Relaxed point defects in K2Sn2O3 (Pnma)

Each is one defect in a periodic cell, named by the atoms that it adds and removes. Nearby atoms may have rearranged, and its site needn't be the most stable one. Unless it was free, the lattice is the bulk crystal's, which may come from another functional.

Sn in place of one O atom (K16O23Sn17, charge +1, atomic moments summing to 0.5 μB), loosely relaxed in r2SCAN:
56
Lattice="0 5.9324 -8.7143 0 -5.9324 -8.7143 -13.0076 0 0" pbc="T T T"
O -9.614 0.025 -15.841
O -2.936 -0.024 -15.019
Sn -1.612 -1.553 -14.657
K -5.284 1.482 -14.391
Sn -9.201 1.397 -14.33
K -11.08 -1.501 -13.786
O -11.209 1.382 -13.78
O -2.047 -1.616 -12.665
K -2.132 1.404 -12.626
Sn -4.022 -1.566 -12.073
Sn -11.737 1.431 -11.81
K -7.705 -1.439 -11.703
O -10.102 0.127 -11.362
Sn -8.933 2.036 -11.162
O -10.117 -2.848 -11.004
O -3.57 2.898 -10.767
O -3.617 -3.04 -10.698
O -3.544 -0.123 -10.683
Sn -4.886 1.389 -10.368
Sn -4.95 -4.505 -10.211
K -1.294 -1.511 -10.092
K -1.354 4.337 -10.033
Sn -10.469 -1.256 -9.75
Sn -10.583 4.413 -9.724
K -8.579 -4.33 -9.271
O -8.579 4.296 -9.288
O -8.51 -1.273 -9.12
K -7.551 1.41 -8.327
O -4.581 1.436 -8.323
O -4.516 -4.439 -8.227
K -4.486 -1.546 -8.164
K -4.509 4.438 -8.153
Sn -2.54 1.44 -7.799
Sn -2.528 -4.476 -7.671
K -11.927 -4.408 -7.598
K -11.515 1.509 -7.423
Sn -8.115 4.566 -7.293
Sn -8.097 -1.569 -7.116
O -9.571 -2.969 -6.893
O -9.265 2.989 -6.659
O -9.245 0.028 -6.523
O -2.925 -0.023 -6.405
O -2.953 2.912 -6.421
O -2.921 -3.023 -6.261
Sn -1.596 -1.496 -5.907
K -5.056 1.453 -5.597
Sn -8.937 1.58 -5.196
K -11.056 -1.391 -5.018
O -10.943 1.584 -4.747
O -2.036 -1.412 -3.914
K -1.98 1.433 -3.727
Sn -4.019 -1.508 -3.348
K -7.561 -0.806 -2.936
Sn -11.442 1.567 -2.772
O -10.168 -0.029 -2.377
O -3.651 -0.113 -1.868

Sn in place of one O atom (K16O23Sn17, charge -1, atomic moments summing to 0.5 μB), loosely relaxed in r2SCAN:
56
Lattice="0 5.9324 -8.7143 0 -5.9324 -8.7143 -13.0076 0 0" pbc="T T T"
O -9.421 0.028 -15.717
O -2.887 -0.016 -14.999
Sn -1.553 -1.501 -14.514
K -5.269 1.457 -14.443
Sn -9.268 1.451 -14.19
K -10.914 -1.65 -13.782
Sn -12.234 1.43 -13.717
O -2.073 -1.448 -12.54
K -2.254 1.468 -12.496
Sn -4.049 -1.51 -11.985
K -7.791 -1.245 -11.809
O -10.008 -2.883 -11.252
O -10.143 3.083 -11.216
O -10.055 0.06 -11.035
Sn -11.539 1.537 -10.975
O -3.561 -2.967 -10.629
O -3.689 -0.051 -10.569
O -3.675 2.962 -10.609
Sn -4.872 -4.467 -10.163
Sn -4.995 1.469 -10.138
K -1.276 -1.315 -10.019
K -1.266 4.233 -10.002
Sn -10.442 -1.49 -9.777
Sn -10.441 4.503 -9.774
K -8.353 -4.42 -9.438
O -8.428 4.396 -9.266
O -8.435 -1.527 -9.234
K -8.514 1.513 -9.234
O -4.409 -4.435 -8.192
O -4.526 1.494 -8.158
K -11.531 -4.426 -8.134
K -4.433 -1.515 -8.073
K -4.414 4.451 -8.082
Sn -2.391 -4.449 -7.604
Sn -2.526 1.477 -7.577
K -11.717 1.415 -7.353
Sn -7.998 4.527 -7.276
Sn -8.019 -1.556 -7.237
O -9.452 -2.953 -6.872
O -9.264 0.029 -6.839
O -9.239 2.954 -6.806
O -2.896 -2.987 -6.239
O -2.947 0.002 -6.218
O -2.938 2.924 -6.182
Sn -1.56 -1.489 -5.799
K -5.176 1.465 -5.566
Sn -8.823 1.475 -5.45
K -10.909 -1.37 -4.951
O -10.816 1.466 -4.891
O -2.061 -1.495 -3.818
K -1.976 1.468 -3.691
Sn -4.039 -1.473 -3.262
K -7.783 -1.635 -3.119
Sn -11.315 1.522 -2.928
O -9.975 0.065 -2.418
O -3.559 -0.053 -1.857

Sn in place of one K atom (K15O24Sn17, charge +1), loosely relaxed in r2SCAN:
56
Lattice="0 5.9324 -8.7143 0 -5.9324 -8.7143 -13.0076 0 0" pbc="T T T"
O -9.482 0.143 -15.453
O -2.846 -0.002 -15.04
Sn -1.543 -1.49 -14.535
K -5.075 1.466 -14.359
Sn -8.877 1.499 -13.929
O -10.974 1.478 -13.665
K -11.034 -1.582 -13.643
O -2.05 -1.451 -12.56
K -2.041 1.475 -12.428
Sn -4.041 -1.468 -12.022
K -7.735 -1.554 -11.738
Sn -11.478 1.491 -11.613
O -10.093 0.016 -11.299
O -10.108 2.986 -11.325
O -10.147 -2.923 -11.223
O -3.648 -2.968 -10.681
O -3.644 -0.041 -10.596
O -3.639 2.97 -10.635
Sn -4.952 -4.458 -10.18
Sn -4.949 1.474 -10.163
K -1.352 -1.585 -9.982
K -1.352 4.53 -9.974
Sn -10.591 -1.439 -9.882
Sn -10.592 4.421 -9.876
K -8.505 -4.437 -9.541
K -8.554 1.498 -9.358
O -8.63 -1.53 -9.227
O -8.626 4.479 -9.231
O -4.458 -4.433 -8.21
O -4.462 1.496 -8.186
K -4.455 -1.506 -8.084
K -4.45 4.446 -8.089
Sn -2.434 -4.45 -7.693
Sn -2.459 1.478 -7.662
K -11.769 1.502 -7.415
Sn -8.149 -1.498 -7.262
Sn -8.138 4.495 -7.267
Sn -11.153 -4.44 -7.065
O -9.42 0.029 -6.843
O -9.418 2.989 -6.801
O -9.515 -3.054 -6.702
O -2.842 -3.01 -6.271
O -2.866 -0.006 -6.298
O -2.856 2.928 -6.254
Sn -1.547 -1.498 -5.818
K -5.125 1.47 -5.615
Sn -8.982 1.492 -5.446
K -11.044 -1.354 -4.923
O -10.96 1.482 -4.886
O -2.05 -1.483 -3.841
K -2.045 1.472 -3.749
Sn -4.042 -1.503 -3.306
K -7.739 -1.38 -3.028
Sn -11.484 1.496 -2.908
O -10.149 -0.011 -2.48
O -3.655 -0.038 -1.918
